Relaxed surfaces of Al7Co8 (I4/mmm)

Miller indices refer to the conventional cell with roughly a = 2.8 Å, c = 42.7 Å. A slab's termination, or an adsorbate's site, needn't be the most stable one. Unless it was free, the lattice is the bulk crystal's, which may come from another functional.

A (001) slab (14 Al and 16 Co atoms, net moment 0.5 μB), relaxed in RPBE with the first 24 atoms held:
30
Lattice="2.8701 0 0 0 2.8701 0 0 0 55.8283" pbc="T T F"
Co 0 0 11.34
Al 1.435 1.435 12.774
Co 0 0 14.217
Al 1.435 1.435 15.654
Co 0 0 17.093
Al 1.435 1.435 18.531
Co 0 0 19.969
Al 1.435 1.435 21.408
Co 0 0 22.845
Al 1.435 1.435 24.288
Co 0 0 25.722
Al 1.435 1.435 27.173
Co 0 0 28.656
Co 1.435 1.435 30.052
Al 0 0 31.535
Co 1.435 1.435 32.985
Al 0 0 34.42
Co 1.435 1.435 35.863
Al 0 0 37.299
Co 1.435 1.435 38.739
Al 0 0 40.176
Co 1.435 1.435 41.614
Al 0 0 43.053
Co 1.435 1.435 44.49
Co 1.435 1.435 7.086
Co 0 0 8.397
Al 1.435 1.435 9.908
Al 0 0 45.946
Co 1.435 1.435 47.456
Al 0 0 48.781

A (001) slab with H added as an adsorbate (56 Al, 64 Co and 1 H atoms, net moment 0.9 μB), relaxed in RPBE with the first 108 atoms held:
121
Lattice="5.7402 0 0 0 5.7402 0 0 0 55.8283" pbc="T T F"
Co 1.435 1.435 5.836
Co 4.305 1.435 5.836
Co 1.435 4.305 5.836
Co 4.305 4.305 5.836
Co 0 0 7.147
Co 2.87 0 7.147
Co 0 2.87 7.147
Co 2.87 2.87 7.147
Al 1.435 1.435 8.658
Al 4.305 1.435 8.658
Al 1.435 4.305 8.658
Al 4.305 4.305 8.658
Co 0 0 10.09
Co 2.87 0 10.09
Co 0 2.87 10.09
Co 2.87 2.87 10.09
Al 1.435 1.435 11.524
Al 4.305 1.435 11.524
Al 1.435 4.305 11.524
Al 4.305 4.305 11.524
Co 0 0 12.967
Co 2.87 0 12.967
Co 0 2.87 12.967
Co 2.87 2.87 12.967
Al 1.435 1.435 14.404
Al 4.305 1.435 14.404
Al 1.435 4.305 14.404
Al 4.305 4.305 14.404
Co 0 0 15.843
Co 2.87 0 15.843
Co 0 2.87 15.843
Co 2.87 2.87 15.843
Al 1.435 1.435 17.281
Al 4.305 1.435 17.281
Al 1.435 4.305 17.281
Al 4.305 4.305 17.281
Co 0 0 18.719
Co 2.87 0 18.719
Co 0 2.87 18.719
Co 2.87 2.87 18.719
Al 1.435 1.435 20.158
Al 4.305 1.435 20.158
Al 1.435 4.305 20.158
Al 4.305 4.305 20.158
Co 0 0 21.595
Co 2.87 0 21.595
Co 0 2.87 21.595
Co 2.87 2.87 21.595
Al 1.435 1.435 23.038
Al 4.305 1.435 23.038
Al 1.435 4.305 23.038
Al 4.305 4.305 23.038
Co 0 0 24.472
Co 2.87 0 24.472
Co 0 2.87 24.472
Co 2.87 2.87 24.472
Al 1.435 1.435 25.923
Al 4.305 1.435 25.923
Al 1.435 4.305 25.923
Al 4.305 4.305 25.923
Co 0 0 27.406
Co 2.87 0 27.406
Co 0 2.87 27.406
Co 2.87 2.87 27.406
Co 1.435 1.435 28.802
Co 4.305 1.435 28.802
Co 1.435 4.305 28.802
Co 4.305 4.305 28.802
Al 0 0 30.285
Al 2.87 0 30.285
Al 0 2.87 30.285
Al 2.87 2.87 30.285
Co 1.435 1.435 31.735
Co 4.305 1.435 31.735
Co 1.435 4.305 31.735
Co 4.305 4.305 31.735
Al 0 0 33.17
Al 2.87 0 33.17
Al 0 2.87 33.17
Al 2.87 2.87 33.17
Co 1.435 1.435 34.613
Co 4.305 1.435 34.613
Co 1.435 4.305 34.613
Co 4.305 4.305 34.613
Al 0 0 36.049
Al 2.87 0 36.049
Al 0 2.87 36.049
Al 2.87 2.87 36.049
Co 1.435 1.435 37.489
Co 4.305 1.435 37.489
Co 1.435 4.305 37.489
Co 4.305 4.305 37.489
Al 0 0 38.926
Al 2.87 0 38.926
Al 0 2.87 38.926
Al 2.87 2.87 38.926
Co 1.435 1.435 40.364
Co 4.305 1.435 40.364
Co 1.435 4.305 40.364
Co 4.305 4.305 40.364
Al 0 0 41.803
Al 2.87 0 41.803
Al 0 2.87 41.803
Al 2.87 2.87 41.803
Co 1.435 1.435 43.24
Co 4.305 1.435 43.24
Co 1.435 4.305 43.24
Co 4.305 4.305 43.24
Al 0 0 44.698
Al 2.87 0 44.681
Al 0 2.87 44.681
Al 2.87 2.87 44.704
Co 1.417 1.417 46.189
Co 4.324 1.417 46.189
Co 1.417 4.324 46.189
Co 4.324 4.324 46.189
Al 2.87 0 47.466
Al 0 2.87 47.466
Al 2.87 2.87 47.489
Al 0 0 47.725
H 0 0 49.349

A (001) slab with N added as an adsorbate (56 Al, 64 Co and 1 N atoms, net moment 0.2 μB), relaxed in RPBE with the first 108 atoms held:
121
Lattice="5.7402 0 0 0 5.7402 0 0 0 55.8283" pbc="T T F"
Co 1.435 1.435 5.836
Co 4.305 1.435 5.836
Co 1.435 4.305 5.836
Co 4.305 4.305 5.836
Co 0 0 7.147
Co 2.87 0 7.147
Co 0 2.87 7.147
Co 2.87 2.87 7.147
Al 1.435 1.435 8.658
Al 4.305 1.435 8.658
Al 1.435 4.305 8.658
Al 4.305 4.305 8.658
Co 0 0 10.09
Co 2.87 0 10.09
Co 0 2.87 10.09
Co 2.87 2.87 10.09
Al 1.435 1.435 11.524
Al 4.305 1.435 11.524
Al 1.435 4.305 11.524
Al 4.305 4.305 11.524
Co 0 0 12.967
Co 2.87 0 12.967
Co 0 2.87 12.967
Co 2.87 2.87 12.967
Al 1.435 1.435 14.404
Al 4.305 1.435 14.404
Al 1.435 4.305 14.404
Al 4.305 4.305 14.404
Co 0 0 15.843
Co 2.87 0 15.843
Co 0 2.87 15.843
Co 2.87 2.87 15.843
Al 1.435 1.435 17.281
Al 4.305 1.435 17.281
Al 1.435 4.305 17.281
Al 4.305 4.305 17.281
Co 0 0 18.719
Co 2.87 0 18.719
Co 0 2.87 18.719
Co 2.87 2.87 18.719
Al 1.435 1.435 20.158
Al 4.305 1.435 20.158
Al 1.435 4.305 20.158
Al 4.305 4.305 20.158
Co 0 0 21.595
Co 2.87 0 21.595
Co 0 2.87 21.595
Co 2.87 2.87 21.595
Al 1.435 1.435 23.038
Al 4.305 1.435 23.038
Al 1.435 4.305 23.038
Al 4.305 4.305 23.038
Co 0 0 24.472
Co 2.87 0 24.472
Co 0 2.87 24.472
Co 2.87 2.87 24.472
Al 1.435 1.435 25.923
Al 4.305 1.435 25.923
Al 1.435 4.305 25.923
Al 4.305 4.305 25.923
Co 0 0 27.406
Co 2.87 0 27.406
Co 0 2.87 27.406
Co 2.87 2.87 27.406
Co 1.435 1.435 28.802
Co 4.305 1.435 28.802
Co 1.435 4.305 28.802
Co 4.305 4.305 28.802
Al 0 0 30.285
Al 2.87 0 30.285
Al 0 2.87 30.285
Al 2.87 2.87 30.285
Co 1.435 1.435 31.735
Co 4.305 1.435 31.735
Co 1.435 4.305 31.735
Co 4.305 4.305 31.735
Al 0 0 33.17
Al 2.87 0 33.17
Al 0 2.87 33.17
Al 2.87 2.87 33.17
Co 1.435 1.435 34.613
Co 4.305 1.435 34.613
Co 1.435 4.305 34.613
Co 4.305 4.305 34.613
Al 0 0 36.049
Al 2.87 0 36.049
Al 0 2.87 36.049
Al 2.87 2.87 36.049
Co 1.435 1.435 37.489
Co 4.305 1.435 37.489
Co 1.435 4.305 37.489
Co 4.305 4.305 37.489
Al 0 0 38.926
Al 2.87 0 38.926
Al 0 2.87 38.926
Al 2.87 2.87 38.926
Co 1.435 1.435 40.364
Co 4.305 1.435 40.364
Co 1.435 4.305 40.364
Co 4.305 4.305 40.364
Al 0 0 41.803
Al 2.87 0 41.803
Al 0 2.87 41.803
Al 2.87 2.87 41.803
Co 1.435 1.435 43.24
Co 4.305 1.435 43.24
Co 1.435 4.305 43.24
Co 4.305 4.305 43.24
Al 0.026 0.026 44.688
Al 2.844 0.026 44.688
Al 0.026 2.844 44.688
Al 2.844 2.844 44.688
Co 4.305 4.305 45.966
Co 4.305 1.435 46.192
Co 1.435 4.305 46.192
Co 1.435 1.435 46.331
Al 2.945 2.945 47.532
Al 5.665 2.945 47.532
Al 2.945 5.665 47.532
Al 5.665 5.665 47.532
N 4.305 4.305 48.167
